Relaxed structures: HgZnPI

Biaxial strain was applied to HgZnPI in the (001) plane. Positive strain is tensile. Indices refer to the conventional cell of the ordered crystal (Pmm2). The atoms and the rest of the lattice relaxed, so that the only stress is the imposed one.

HgZnPI (Pmm2), relaxed in PBEsol (VASP):
{"group": "Pmm2", "cell": {"a": 4.111, "b": 4.428, "c": 6.167}, "sites": [["Hg", "1a", 0, 0, 0.5316], ["I", "1c", 0.5, 0, 0.1424], ["P", "1b", 0, 0.5, 0.6938], ["Zn", "1d", 0.5, 0.5, 0.8684]]}

HgZnPI (Pmm2), -2% biaxial strain in the (001) plane, relaxed in PBEsol (VASP):
{"group": "Pmm2", "cell": {"a": 4.028, "b": 4.339, "c": 6.3}, "sites": [["Hg", "1a", 0, 0, 0.5271], ["I", "1c", 0.5, 0, 0.1442], ["P", "1b", 0, 0.5, 0.6939], ["Zn", "1d", 0.5, 0.5, 0.871]]}

HgZnPI (Pmm2), -1% biaxial strain in the (001) plane, relaxed in PBEsol (VASP):
{"group": "Pmm2", "cell": {"a": 4.069, "b": 4.383, "c": 6.233}, "sites": [["Hg", "1a", 0, 0, 0.5294], ["I", "1c", 0.5, 0, 0.1433], ["P", "1b", 0, 0.5, 0.6938], ["Zn", "1d", 0.5, 0.5, 0.8696]]}

HgZnPI (Pmm2), +1% biaxial strain in the (001) plane, relaxed in PBEsol (VASP):
{"group": "Pmm2", "cell": {"a": 4.152, "b": 4.472, "c": 6.1}, "sites": [["Hg", "1a", 0, 0, 0.5336], ["I", "1c", 0.5, 0, 0.1415], ["P", "1b", 0, 0.5, 0.6939], ["Zn", "1d", 0.5, 0.5, 0.8672]]}

HgZnPI (Pmm2), +2% biaxial strain in the (001) plane, relaxed in PBEsol (VASP):
{"group": "Pmm2", "cell": {"a": 4.193, "b": 4.516, "c": 6.032}, "sites": [["Hg", "1a", 0, 0, 0.5356], ["I", "1c", 0.5, 0, 0.1406], ["P", "1b", 0, 0.5, 0.6941], ["Zn", "1d", 0.5, 0.5, 0.8659]]}

HgZnPI (Pmm2), +2% biaxial strain in the (001) plane, other dimensions held, relaxed in PBEsol (VASP):
{"group": "Pmm2", "cell": {"a": 4.193, "b": 4.516, "c": 6.167}, "sites": [["Hg", "1a", 0, 0, 0.5374], ["I", "1c", 0.5, 0, 0.1389], ["P", "1b", 0, 0.5, 0.6941], ["Zn", "1d", 0.5, 0.5, 0.8658]]}
